Relaxed structures from a DFT study of these cases:
- a 2-atom Ir cluster on bare TiN(100)
- a single Ir adatom on bare TiN(100)
- a 3-atom Ir cluster on bare TiN(100)
- a 4-atom Ir cluster on bare TiN(100)
- a 5-atom Ir cluster on bare TiN(100)
- a 6-atom Ir cluster on bare TiN(100)

They can include metastable forms and reference structures, such as a clean host or a free molecule. Learned potentials proposed many of the starting structures, and made any amorphous part.

A slab (Ir3N52Ti52, net moment 0.8 μB), relaxed in r2SCAN+rVV10 with the first 52 atoms held:
107
Lattice="10.77 0 0 0 10.77 0 0 0 24.9" pbc="T T F"
N 0 0 2
Ti 2.071 0.414 2
N 4.142 0.828 2
Ti 6.214 1.243 2
N 8.285 1.657 2
Ti 10.356 2.071 2
N 1.657 2.485 2
Ti 3.728 2.9 2
N 5.799 3.314 2
Ti 7.87 3.728 2
N 9.942 4.142 2
Ti 1.243 4.556 2
N 3.314 4.971 2
Ti 5.385 5.385 2
N 7.456 5.799 2
Ti 9.527 6.214 2
N 0.828 6.628 2
Ti 2.9 7.042 2
N 4.971 7.456 2
Ti 7.042 7.87 2
N 9.113 8.285 2
Ti 0.414 8.699 2
N 2.485 9.113 2
Ti 4.556 9.527 2
N 6.628 9.942 2
Ti 8.699 10.356 2
Ti 0 0 4.112
N 2.071 0.414 4.112
Ti 4.142 0.828 4.112
N 6.214 1.243 4.112
Ti 8.285 1.657 4.112
N 10.356 2.071 4.112
Ti 1.657 2.485 4.112
N 3.728 2.9 4.112
Ti 5.799 3.314 4.112
N 7.87 3.728 4.112
Ti 9.942 4.142 4.112
N 1.243 4.556 4.112
Ti 3.314 4.971 4.112
N 5.385 5.385 4.112
Ti 7.456 5.799 4.112
N 9.527 6.214 4.112
Ti 0.828 6.628 4.112
N 2.9 7.042 4.112
Ti 4.971 7.456 4.112
N 7.042 7.87 4.112
Ti 9.113 8.285 4.112
N 0.414 8.699 4.112
Ti 2.485 9.113 4.112
N 4.556 9.527 4.112
Ti 6.628 9.942 4.112
N 8.699 10.356 4.112
Ti 2.06 0.415 6.229
N 4.139 0.825 6.238
Ti 6.217 1.243 6.19
Ti 3.731 2.908 6.209
Ti 7.87 3.728 6.228
Ti 1.239 4.548 6.209
Ti 9.524 6.213 6.19
N 0.832 6.631 6.238
Ti 2.911 7.04 6.229
Ti 7.031 7.864 6.212
N 9.115 8.288 6.238
Ti 0.422 8.706 6.215
N 2.485 9.113 6.236
Ti 4.548 9.521 6.215
N 6.626 9.938 6.238
Ti 8.71 10.363 6.213
N 8.281 1.648 6.277
Ti 10.343 2.077 6.253
N 1.66 2.485 6.258
N 5.793 3.307 6.278
N 9.948 4.149 6.278
N 3.311 4.971 6.258
Ti 5.398 5.379 6.252
N 7.46 5.808 6.277
N 4.969 7.457 6.254
N 0.001 10.769 6.254
Ti 4.136 0.802 8.229
N 7.87 3.728 8.218
N 5.317 5.433 8.249
Ti 0.835 6.654 8.229
Ti 9.12 8.3 8.226
Ti 2.486 9.113 8.239
Ti 6.621 9.926 8.226
N 10.425 2.023 8.251
Ti 1.701 2.471 8.281
Ti 3.27 4.985 8.281
Ti 4.953 7.495 8.281
Ti 0.019 10.731 8.281
N 2.083 0.404 8.385
N 6.201 1.221 8.354
Ti 8.242 1.583 8.381
N 3.724 2.882 8.376
Ti 5.746 3.248 8.382
Ti 9.994 4.208 8.381
N 1.247 4.574 8.376
Ti 7.498 5.874 8.381
N 9.54 6.235 8.353
N 2.888 7.052 8.385
N 7.052 7.885 8.369
N 0.421 8.698 8.397
N 4.55 9.528 8.397
N 8.689 10.341 8.369
Ir 9.959 2.332 10.124
Ir 5.773 5.131 10.124
Ir 7.866 3.732 10.156

A slab (Ir3N52Ti52), relaxed in r2SCAN+rVV10 with the first 52 atoms held:
107
Lattice="10.77 0 0 0 10.77 0 0 0 24.9" pbc="T T F"
N 0 0 2
Ti 2.071 0.414 2
N 4.142 0.828 2
Ti 6.214 1.243 2
N 8.285 1.657 2
Ti 10.356 2.071 2
N 1.657 2.485 2
Ti 3.728 2.9 2
N 5.799 3.314 2
Ti 7.87 3.728 2
N 9.942 4.142 2
Ti 1.243 4.556 2
N 3.314 4.971 2
Ti 5.385 5.385 2
N 7.456 5.799 2
Ti 9.527 6.214 2
N 0.828 6.628 2
Ti 2.9 7.042 2
N 4.971 7.456 2
Ti 7.042 7.87 2
N 9.113 8.285 2
Ti 0.414 8.699 2
N 2.485 9.113 2
Ti 4.556 9.527 2
N 6.628 9.942 2
Ti 8.699 10.356 2
Ti 0 0 4.112
N 2.071 0.414 4.112
Ti 4.142 0.828 4.112
N 6.214 1.243 4.112
Ti 8.285 1.657 4.112
N 10.356 2.071 4.112
Ti 1.657 2.485 4.112
N 3.728 2.9 4.112
Ti 5.799 3.314 4.112
N 7.87 3.728 4.112
Ti 9.942 4.142 4.112
N 1.243 4.556 4.112
Ti 3.314 4.971 4.112
N 5.385 5.385 4.112
Ti 7.456 5.799 4.112
N 9.527 6.214 4.112
Ti 0.828 6.628 4.112
N 2.9 7.042 4.112
Ti 4.971 7.456 4.112
N 7.042 7.87 4.112
Ti 9.113 8.285 4.112
N 0.414 8.699 4.112
Ti 2.485 9.113 4.112
N 4.556 9.527 4.112
Ti 6.628 9.942 4.112
N 8.699 10.356 4.112
Ti 2.064 0.419 6.216
N 4.141 0.83 6.24
Ti 6.227 1.243 6.209
Ti 10.347 2.057 6.226
N 1.653 2.485 6.239
Ti 3.724 2.906 6.226
N 5.798 3.316 6.247
Ti 7.87 3.729 6.21
N 9.942 4.14 6.247
Ti 1.246 4.549 6.226
N 3.318 4.972 6.239
Ti 5.394 5.399 6.226
Ti 9.514 6.213 6.209
N 0.83 6.627 6.241
Ti 2.907 7.037 6.215
Ti 7.047 7.877 6.242
Ti 0.413 8.712 6.21
N 2.485 9.113 6.247
Ti 4.558 9.515 6.21
Ti 8.694 10.349 6.241
N 0.004 0.002 6.276
N 8.284 1.664 6.277
N 7.457 5.792 6.277
N 4.966 7.455 6.276
N 9.126 8.277 6.271
N 6.616 9.949 6.271
Ti 4.125 0.842 8.227
Ti 1.659 2.49 8.238
Ti 5.795 3.311 8.239
Ti 9.946 4.144 8.239
Ti 3.314 4.966 8.237
Ti 0.847 6.613 8.227
N 7.021 7.837 8.165
Ti 2.485 9.114 8.239
N 8.721 10.389 8.165
Ti 0.003 0.009 8.371
N 2.062 0.416 8.392
N 6.184 1.25 8.353
Ti 8.293 1.663 8.376
N 10.368 2.094 8.355
N 3.726 2.903 8.387
N 7.87 3.728 8.401
N 1.245 4.554 8.387
N 5.374 5.362 8.355
Ti 7.445 5.794 8.376
N 9.556 6.206 8.353
N 2.909 7.04 8.393
Ti 4.966 7.45 8.371
Ti 9.172 8.246 8.394
N 0.433 8.677 8.353
N 4.538 9.549 8.353
Ti 6.57 9.98 8.394
Ir 7.135 8.008 10.11
Ir 8.604 10.22 10.11
Ir 7.866 9.116 12.082

A slab (Ir3N52Ti52), relaxed in RPBE with the first 52 atoms held:
107
Lattice="10.77 0 0 0 10.77 0 0 0 24.9" pbc="T T F"
N 0 0 2
Ti 2.071 0.414 2
N 4.142 0.828 2
Ti 6.214 1.243 2
N 8.285 1.657 2
Ti 10.356 2.071 2
N 1.657 2.485 2
Ti 3.728 2.9 2
N 5.799 3.314 2
Ti 7.87 3.728 2
N 9.942 4.142 2
Ti 1.243 4.556 2
N 3.314 4.971 2
Ti 5.385 5.385 2
N 7.456 5.799 2
Ti 9.527 6.214 2
N 0.828 6.628 2
Ti 2.9 7.042 2
N 4.971 7.456 2
Ti 7.042 7.87 2
N 9.113 8.285 2
Ti 0.414 8.699 2
N 2.485 9.113 2
Ti 4.556 9.527 2
N 6.628 9.942 2
Ti 8.699 10.356 2
Ti 0 0 4.112
N 2.071 0.414 4.112
Ti 4.142 0.828 4.112
N 6.214 1.243 4.112
Ti 8.285 1.657 4.112
N 10.356 2.071 4.112
Ti 1.657 2.485 4.112
N 3.728 2.9 4.112
Ti 5.799 3.314 4.112
N 7.87 3.728 4.112
Ti 9.942 4.142 4.112
N 1.243 4.556 4.112
Ti 3.314 4.971 4.112
N 5.385 5.385 4.112
Ti 7.456 5.799 4.112
N 9.527 6.214 4.112
Ti 0.828 6.628 4.112
N 2.9 7.042 4.112
Ti 4.971 7.456 4.112
N 7.042 7.87 4.112
Ti 9.113 8.285 4.112
N 0.414 8.699 4.112
Ti 2.485 9.113 4.112
N 4.556 9.527 4.112
Ti 6.628 9.942 4.112
N 8.699 10.356 4.112
Ti 6.217 1.245 6.23
Ti 9.523 6.211 6.23
N 0 0.001 6.291
Ti 2.062 0.414 6.274
N 4.14 0.825 6.273
N 8.281 1.651 6.322
Ti 10.342 2.077 6.298
N 1.658 2.484 6.295
Ti 3.732 2.907 6.251
N 5.795 3.309 6.323
Ti 7.87 3.728 6.263
N 9.946 4.147 6.323
Ti 1.238 4.549 6.251
N 3.313 4.971 6.295
Ti 5.399 5.379 6.297
N 7.459 5.805 6.322
N 0.831 6.631 6.273
Ti 2.909 7.042 6.274
N 4.97 7.455 6.291
Ti 7.034 7.863 6.256
N 9.115 8.287 6.272
Ti 0.421 8.705 6.259
N 2.485 9.113 6.272
Ti 4.55 9.521 6.258
N 6.626 9.939 6.272
Ti 8.707 10.363 6.257
Ti 4.135 0.801 8.293
N 10.419 2.025 8.348
Ti 1.702 2.472 8.342
N 7.87 3.729 8.309
Ti 3.269 4.984 8.343
N 5.323 5.43 8.345
Ti 0.836 6.655 8.293
Ti 4.953 7.498 8.344
Ti 9.121 8.3 8.289
Ti 2.486 9.113 8.304
Ti 6.62 9.926 8.289
Ti 0.018 10.727 8.343
N 6.2 1.221 8.437
N 9.541 6.236 8.437
N 2.082 0.404 8.474
Ti 8.245 1.582 8.457
N 3.723 2.882 8.463
Ti 5.745 3.251 8.459
Ti 9.995 4.205 8.458
N 1.248 4.573 8.463
Ti 7.495 5.875 8.458
N 2.889 7.051 8.474
N 7.052 7.887 8.456
N 0.42 8.695 8.485
N 4.551 9.53 8.485
N 8.689 10.339 8.456
Ir 9.97 2.325 10.261
Ir 7.866 3.732 10.273
Ir 5.762 5.138 10.261

A slab (Ir3N52Ti52), relaxed in PBEsol with the first 52 atoms held:
107
Lattice="10.77 0 0 0 10.77 0 0 0 24.9" pbc="T T F"
N 0 0 2
Ti 2.071 0.414 2
N 4.142 0.828 2
Ti 6.214 1.243 2
N 8.285 1.657 2
Ti 10.356 2.071 2
N 1.657 2.485 2
Ti 3.728 2.9 2
N 5.799 3.314 2
Ti 7.87 3.728 2
N 9.942 4.142 2
Ti 1.243 4.556 2
N 3.314 4.971 2
Ti 5.385 5.385 2
N 7.456 5.799 2
Ti 9.527 6.214 2
N 0.828 6.628 2
Ti 2.9 7.042 2
N 4.971 7.456 2
Ti 7.042 7.87 2
N 9.113 8.285 2
Ti 0.414 8.699 2
N 2.485 9.113 2
Ti 4.556 9.527 2
N 6.628 9.942 2
Ti 8.699 10.356 2
Ti 0 0 4.112
N 2.071 0.414 4.112
Ti 4.142 0.828 4.112
N 6.214 1.243 4.112
Ti 8.285 1.657 4.112
N 10.356 2.071 4.112
Ti 1.657 2.485 4.112
N 3.728 2.9 4.112
Ti 5.799 3.314 4.112
N 7.87 3.728 4.112
Ti 9.942 4.142 4.112
N 1.243 4.556 4.112
Ti 3.314 4.971 4.112
N 5.385 5.385 4.112
Ti 7.456 5.799 4.112
N 9.527 6.214 4.112
Ti 0.828 6.628 4.112
N 2.9 7.042 4.112
Ti 4.971 7.456 4.112
N 7.042 7.87 4.112
Ti 9.113 8.285 4.112
N 0.414 8.699 4.112
Ti 2.485 9.113 4.112
N 4.556 9.527 4.112
Ti 6.628 9.942 4.112
N 8.699 10.356 4.112
Ti 2.061 0.414 6.208
N 4.137 0.824 6.216
Ti 6.214 1.241 6.172
Ti 10.346 2.075 6.24
N 1.66 2.485 6.235
Ti 3.73 2.908 6.19
Ti 7.87 3.728 6.214
Ti 1.241 4.548 6.19
N 3.311 4.971 6.235
Ti 5.395 5.382 6.24
Ti 9.526 6.215 6.172
N 0.834 6.632 6.216
Ti 2.91 7.042 6.207
N 4.97 7.458 6.232
Ti 7.032 7.865 6.193
N 9.115 8.289 6.215
Ti 0.422 8.707 6.194
N 2.485 9.113 6.215
Ti 4.549 9.519 6.194
N 6.625 9.937 6.215
Ti 8.709 10.361 6.194
N 0.001 10.768 6.232
N 8.281 1.648 6.257
N 5.792 3.307 6.258
N 9.949 4.149 6.258
N 7.46 5.808 6.257
Ti 4.134 0.799 8.191
N 10.428 2.019 8.235
Ti 1.703 2.471 8.236
N 7.87 3.728 8.192
Ti 3.268 4.985 8.236
N 5.314 5.436 8.234
Ti 0.837 6.657 8.191
Ti 4.952 7.499 8.237
Ti 9.121 8.301 8.189
Ti 2.486 9.113 8.201
Ti 6.62 9.925 8.189
Ti 0.019 10.727 8.236
N 6.198 1.217 8.323
Ti 8.237 1.571 8.326
N 3.723 2.88 8.347
Ti 5.738 3.239 8.328
Ti 10.003 4.217 8.327
N 1.248 4.576 8.347
Ti 7.503 5.886 8.327
N 9.543 6.239 8.323
N 7.052 7.888 8.341
N 8.688 10.338 8.341
N 2.082 0.403 8.356
N 2.889 7.053 8.356
N 0.422 8.697 8.362
N 4.549 9.529 8.362
Ir 9.944 2.343 10.087
Ir 7.869 3.73 10.104
Ir 5.793 5.116 10.087

A slab (Ir3N52Ti52), relaxed in RPBE with the first 52 atoms held:
107
Lattice="10.77 0 0 0 10.77 0 0 0 24.9" pbc="T T F"
N 0 0 2
Ti 2.071 0.414 2
N 4.142 0.828 2
Ti 6.214 1.243 2
N 8.285 1.657 2
Ti 10.356 2.071 2
N 1.657 2.485 2
Ti 3.728 2.9 2
N 5.799 3.314 2
Ti 7.87 3.728 2
N 9.942 4.142 2
Ti 1.243 4.556 2
N 3.314 4.971 2
Ti 5.385 5.385 2
N 7.456 5.799 2
Ti 9.527 6.214 2
N 0.828 6.628 2
Ti 2.9 7.042 2
N 4.971 7.456 2
Ti 7.042 7.87 2
N 9.113 8.285 2
Ti 0.414 8.699 2
N 2.485 9.113 2
Ti 4.556 9.527 2
N 6.628 9.942 2
Ti 8.699 10.356 2
Ti 0 0 4.112
N 2.071 0.414 4.112
Ti 4.142 0.828 4.112
N 6.214 1.243 4.112
Ti 8.285 1.657 4.112
N 10.356 2.071 4.112
Ti 1.657 2.485 4.112
N 3.728 2.9 4.112
Ti 5.799 3.314 4.112
N 7.87 3.728 4.112
Ti 9.942 4.142 4.112
N 1.243 4.556 4.112
Ti 3.314 4.971 4.112
N 5.385 5.385 4.112
Ti 7.456 5.799 4.112
N 9.527 6.214 4.112
Ti 0.828 6.628 4.112
N 2.9 7.042 4.112
Ti 4.971 7.456 4.112
N 7.042 7.87 4.112
Ti 9.113 8.285 4.112
N 0.414 8.699 4.112
Ti 2.485 9.113 4.112
N 4.556 9.527 4.112
Ti 6.628 9.942 4.112
N 8.699 10.356 4.112
N 0.003 0.001 6.317
Ti 2.065 0.419 6.259
N 4.141 0.83 6.276
Ti 6.226 1.243 6.253
N 8.284 1.663 6.317
Ti 10.348 2.058 6.272
N 1.654 2.485 6.277
Ti 3.724 2.906 6.272
N 5.799 3.316 6.285
Ti 7.87 3.729 6.251
N 9.942 4.14 6.285
Ti 1.246 4.55 6.272
N 3.317 4.971 6.277
Ti 5.393 5.398 6.273
N 7.457 5.794 6.318
Ti 9.515 6.213 6.253
N 0.829 6.627 6.276
Ti 2.906 7.037 6.259
N 4.967 7.455 6.317
Ti 7.046 7.877 6.29
N 9.124 8.278 6.314
Ti 0.414 8.71 6.253
N 2.485 9.113 6.285
Ti 4.557 9.516 6.254
N 6.617 9.948 6.314
Ti 8.694 10.349 6.29
Ti 4.124 0.843 8.292
Ti 1.659 2.49 8.304
Ti 5.793 3.312 8.305
Ti 9.948 4.144 8.305
Ti 3.313 4.966 8.304
Ti 0.848 6.612 8.292
N 7.021 7.84 8.251
Ti 2.485 9.113 8.304
N 8.718 10.387 8.251
Ti 0.009 0.009 8.439
N 6.185 1.252 8.44
Ti 8.292 1.668 8.443
N 10.368 2.093 8.443
N 5.373 5.363 8.443
Ti 7.447 5.789 8.445
N 9.557 6.204 8.438
Ti 4.96 7.449 8.437
N 0.435 8.677 8.438
N 4.537 9.548 8.44
N 2.064 0.416 8.483
N 3.726 2.903 8.476
N 7.87 3.728 8.49
N 1.245 4.553 8.476
N 2.906 7.04 8.483
Ti 9.174 8.244 8.468
Ti 6.569 9.981 8.47
Ir 7.137 7.996 10.225
Ir 8.616 10.223 10.225
Ir 7.893 9.099 12.232

A slab (Ir3N52Ti52), relaxed in PBEsol with the first 52 atoms held:
107
Lattice="10.77 0 0 0 10.77 0 0 0 24.9" pbc="T T F"
N 0 0 2
Ti 2.071 0.414 2
N 4.142 0.828 2
Ti 6.214 1.243 2
N 8.285 1.657 2
Ti 10.356 2.071 2
N 1.657 2.485 2
Ti 3.728 2.9 2
N 5.799 3.314 2
Ti 7.87 3.728 2
N 9.942 4.142 2
Ti 1.243 4.556 2
N 3.314 4.971 2
Ti 5.385 5.385 2
N 7.456 5.799 2
Ti 9.527 6.214 2
N 0.828 6.628 2
Ti 2.9 7.042 2
N 4.971 7.456 2
Ti 7.042 7.87 2
N 9.113 8.285 2
Ti 0.414 8.699 2
N 2.485 9.113 2
Ti 4.556 9.527 2
N 6.628 9.942 2
Ti 8.699 10.356 2
Ti 0 0 4.112
N 2.071 0.414 4.112
Ti 4.142 0.828 4.112
N 6.214 1.243 4.112
Ti 8.285 1.657 4.112
N 10.356 2.071 4.112
Ti 1.657 2.485 4.112
N 3.728 2.9 4.112
Ti 5.799 3.314 4.112
N 7.87 3.728 4.112
Ti 9.942 4.142 4.112
N 1.243 4.556 4.112
Ti 3.314 4.971 4.112
N 5.385 5.385 4.112
Ti 7.456 5.799 4.112
N 9.527 6.214 4.112
Ti 0.828 6.628 4.112
N 2.9 7.042 4.112
Ti 4.971 7.456 4.112
N 7.042 7.87 4.112
Ti 9.113 8.285 4.112
N 0.414 8.699 4.112
Ti 2.485 9.113 4.112
N 4.556 9.527 4.112
Ti 6.628 9.942 4.112
N 8.699 10.356 4.112
Ti 2.065 0.419 6.194
N 4.142 0.83 6.219
Ti 6.226 1.245 6.191
Ti 10.348 2.058 6.209
N 1.654 2.484 6.219
Ti 3.724 2.906 6.204
N 5.798 3.317 6.226
Ti 7.87 3.728 6.187
N 9.942 4.139 6.226
Ti 1.247 4.55 6.204
N 3.317 4.972 6.219
Ti 5.393 5.398 6.209
Ti 9.514 6.211 6.192
N 0.829 6.626 6.219
Ti 2.905 7.037 6.194
Ti 7.047 7.878 6.229
Ti 0.415 8.711 6.192
N 2.485 9.113 6.225
Ti 4.556 9.516 6.192
Ti 8.694 10.348 6.229
N 0.005 0.002 6.255
N 8.284 1.663 6.255
N 7.456 5.793 6.255
N 4.966 7.455 6.254
N 9.126 8.277 6.254
N 6.615 9.95 6.253
Ti 4.125 0.843 8.191
Ti 1.657 2.49 8.2
Ti 5.793 3.313 8.202
Ti 9.948 4.143 8.202
Ti 3.314 4.966 8.2
Ti 0.847 6.613 8.191
N 7.018 7.835 8.152
Ti 2.485 9.113 8.201
N 8.723 10.391 8.152
Ti 0.011 0.009 8.312
N 6.184 1.253 8.328
Ti 8.292 1.67 8.315
N 10.368 2.094 8.333
N 5.373 5.362 8.333
Ti 7.448 5.787 8.315
N 9.557 6.203 8.328
Ti 4.959 7.448 8.312
Ti 9.179 8.241 8.343
N 0.435 8.677 8.328
N 4.535 9.549 8.328
Ti 6.563 9.985 8.343
N 2.065 0.417 8.357
N 3.725 2.903 8.352
N 7.87 3.728 8.363
N 1.246 4.553 8.352
N 2.906 7.039 8.357
Ir 7.14 8.014 10.074
Ir 8.601 10.213 10.074
Ir 7.87 9.113 12.05

A slab (Ir4N52Ti52, net moment 0.4 μB), relaxed in r2SCAN+rVV10 with the first 52 atoms held:
108
Lattice="10.77 0 0 0 10.77 0 0 0 24.9" pbc="T T F"
N 0 0 2
Ti 2.071 0.414 2
N 4.142 0.828 2
Ti 6.214 1.243 2
N 8.285 1.657 2
Ti 10.356 2.071 2
N 1.657 2.485 2
Ti 3.728 2.9 2
N 5.799 3.314 2
Ti 7.87 3.728 2
N 9.942 4.142 2
Ti 1.243 4.556 2
N 3.314 4.971 2
Ti 5.385 5.385 2
N 7.456 5.799 2
Ti 9.527 6.214 2
N 0.828 6.628 2
Ti 2.9 7.042 2
N 4.971 7.456 2
Ti 7.042 7.87 2
N 9.113 8.285 2
Ti 0.414 8.699 2
N 2.485 9.113 2
Ti 4.556 9.527 2
N 6.628 9.942 2
Ti 8.699 10.356 2
Ti 0 0 4.112
N 2.071 0.414 4.112
Ti 4.142 0.828 4.112
N 6.214 1.243 4.112
Ti 8.285 1.657 4.112
N 10.356 2.071 4.112
Ti 1.657 2.485 4.112
N 3.728 2.9 4.112
Ti 5.799 3.314 4.112
N 7.87 3.728 4.112
Ti 9.942 4.142 4.112
N 1.243 4.556 4.112
Ti 3.314 4.971 4.112
N 5.385 5.385 4.112
Ti 7.456 5.799 4.112
N 9.527 6.214 4.112
Ti 0.828 6.628 4.112
N 2.9 7.042 4.112
Ti 4.971 7.456 4.112
N 7.042 7.87 4.112
Ti 9.113 8.285 4.112
N 0.414 8.699 4.112
Ti 2.485 9.113 4.112
N 4.556 9.527 4.112
Ti 6.628 9.942 4.112
N 8.699 10.356 4.112
Ti 2.07 0.41 6.226
Ti 6.197 1.256 6.212
N 8.278 1.66 6.24
Ti 10.359 2.071 6.189
N 5.799 3.314 6.249
Ti 7.867 3.743 6.226
Ti 1.243 4.556 6.212
Ti 5.389 5.37 6.225
N 7.456 5.8 6.249
Ti 2.896 7.042 6.189
N 4.978 7.453 6.24
Ti 7.058 7.857 6.212
Ti 0.415 8.703 6.226
Ti 4.553 9.535 6.186
N 6.628 9.942 6.236
Ti 8.702 10.348 6.186
N 10.758 0.008 6.266
N 4.148 0.825 6.279
N 1.649 2.491 6.28
Ti 3.717 2.878 6.261
N 9.938 4.144 6.253
N 3.317 4.969 6.253
Ti 9.539 6.235 6.26
N 0.836 6.622 6.28
N 9.107 8.288 6.279
N 2.497 9.105 6.266
N 2.06 0.4 8.204
Ti 8.265 1.662 8.224
Ti 4.99 7.451 8.224
N 0.425 8.713 8.204
Ti 6.628 9.941 8.22
N 3.779 2.97 8.291
Ti 5.832 3.326 8.271
Ti 9.913 4.112 8.266
Ti 3.343 5.001 8.265
Ti 7.424 5.788 8.271
N 9.477 6.144 8.29
Ti 10.695 0.051 8.373
Ti 4.198 0.787 8.391
N 6.218 1.236 8.367
N 10.336 2.079 8.365
Ti 1.605 2.521 8.391
N 7.865 3.718 8.398
N 1.243 4.556 8.352
N 5.391 5.395 8.398
Ti 0.88 6.591 8.392
N 2.92 7.034 8.365
N 7.038 7.877 8.367
Ti 9.057 8.326 8.391
Ti 2.56 9.062 8.373
N 4.581 9.517 8.356
N 8.674 10.367 8.356
Ir 1.959 0.235 10.123
Ir 3.385 2.379 10.147
Ir 9.868 6.729 10.147
Ir 0.524 8.873 10.123

A slab (Ir4N52Ti52), relaxed in r2SCAN+rVV10 with the first 52 atoms held:
108
Lattice="10.77 0 0 0 10.77 0 0 0 24.9" pbc="T T F"
N 0 0 2
Ti 2.071 0.414 2
N 4.142 0.828 2
Ti 6.214 1.243 2
N 8.285 1.657 2
Ti 10.356 2.071 2
N 1.657 2.485 2
Ti 3.728 2.9 2
N 5.799 3.314 2
Ti 7.87 3.728 2
N 9.942 4.142 2
Ti 1.243 4.556 2
N 3.314 4.971 2
Ti 5.385 5.385 2
N 7.456 5.799 2
Ti 9.527 6.214 2
N 0.828 6.628 2
Ti 2.9 7.042 2
N 4.971 7.456 2
Ti 7.042 7.87 2
N 9.113 8.285 2
Ti 0.414 8.699 2
N 2.485 9.113 2
Ti 4.556 9.527 2
N 6.628 9.942 2
Ti 8.699 10.356 2
Ti 0 0 4.112
N 2.071 0.414 4.112
Ti 4.142 0.828 4.112
N 6.214 1.243 4.112
Ti 8.285 1.657 4.112
N 10.356 2.071 4.112
Ti 1.657 2.485 4.112
N 3.728 2.9 4.112
Ti 5.799 3.314 4.112
N 7.87 3.728 4.112
Ti 9.942 4.142 4.112
N 1.243 4.556 4.112
Ti 3.314 4.971 4.112
N 5.385 5.385 4.112
Ti 7.456 5.799 4.112
N 9.527 6.214 4.112
Ti 0.828 6.628 4.112
N 2.9 7.042 4.112
Ti 4.971 7.456 4.112
N 7.042 7.87 4.112
Ti 9.113 8.285 4.112
N 0.414 8.699 4.112
Ti 2.485 9.113 4.112
N 4.556 9.527 4.112
Ti 6.628 9.942 4.112
N 8.699 10.356 4.112
N 0 0 6.246
Ti 2.075 0.421 6.217
Ti 6.212 1.252 6.231
Ti 10.352 2.079 6.209
Ti 3.724 2.892 6.228
N 5.796 3.327 6.241
Ti 7.874 3.722 6.227
Ti 1.252 4.555 6.221
Ti 5.385 5.391 6.195
Ti 9.521 6.206 6.229
N 0.826 6.626 6.242
Ti 2.895 7.039 6.219
N 4.97 7.462 6.245
Ti 7.049 7.867 6.208
N 9.114 8.286 6.245
Ti 0.412 8.694 6.228
N 2.486 9.112 6.241
Ti 4.568 9.537 6.21
Ti 8.686 10.36 6.215
N 4.135 0.82 6.282
N 8.295 1.651 6.283
N 1.649 2.485 6.277
N 9.948 4.145 6.275
N 3.309 4.976 6.278
N 7.46 5.806 6.278
N 6.63 9.934 6.275
N 6.222 1.202 8.161
N 3.673 2.893 8.197
N 7.92 3.745 8.197
Ti 0.832 6.632 8.239
Ti 4.967 7.46 8.233
Ti 9.12 8.285 8.239
Ti 2.475 9.104 8.233
Ti 0.011 10.761 8.236
Ti 1.647 2.493 8.332
Ti 9.943 4.153 8.328
N 5.374 5.436 8.272
N 2.074 0.394 8.384
Ti 4.117 0.775 8.421
Ti 8.326 1.616 8.424
N 10.364 2.058 8.389
Ti 5.785 3.388 8.357
N 1.22 4.569 8.367
Ti 3.309 4.984 8.388
Ti 7.464 5.813 8.392
N 9.54 6.235 8.362
N 2.899 7.035 8.396
N 7.044 7.868 8.397
N 0.416 8.695 8.389
N 4.539 9.511 8.352
Ti 6.628 9.937 8.371
N 8.726 10.346 8.356
Ir 6.187 1.393 10.092
Ir 4.065 3.049 10.138
Ir 7.501 3.74 10.137
Ir 5.851 3.055 11.867
